Relaxed surfaces of FePd3Cd (Cmmm)

Miller indices refer to the conventional cell with roughly a = 4.1 Å, b = 18.9 Å, c = 3.9 Å. A slab's termination, or an adsorbate's site, needn't be the most stable one. Unless it was free, the lattice is the bulk crystal's, which may come from another functional.

A (010) slab (4 Cd, 4 Fe and 12 Pd atoms, net moment 15.5 μB), relaxed in r2SCAN:
20
Lattice="3.8657 0 0 0 4.0336 0 0 0 31.9231" pbc="T T F"
Cd 0 2.017 7.155
Pd 1.933 0 7.332
Pd 0 0 9.323
Pd 1.933 2.017 9.306
Fe 1.933 0 11.067
Fe 0 2.017 11.054
Pd 0 0 12.801
Pd 1.933 2.017 12.802
Cd 0 2.017 14.849
Pd 1.933 0 14.934
Pd 1.933 2.017 16.989
Cd 0 0 17.074
Pd 1.933 0 19.121
Pd 0 2.017 19.122
Fe 0 0 20.869
Fe 1.933 2.017 20.856
Pd 1.933 0 22.617
Pd 0 2.017 22.6
Pd 1.933 2.017 24.591
Cd 0 0 24.768
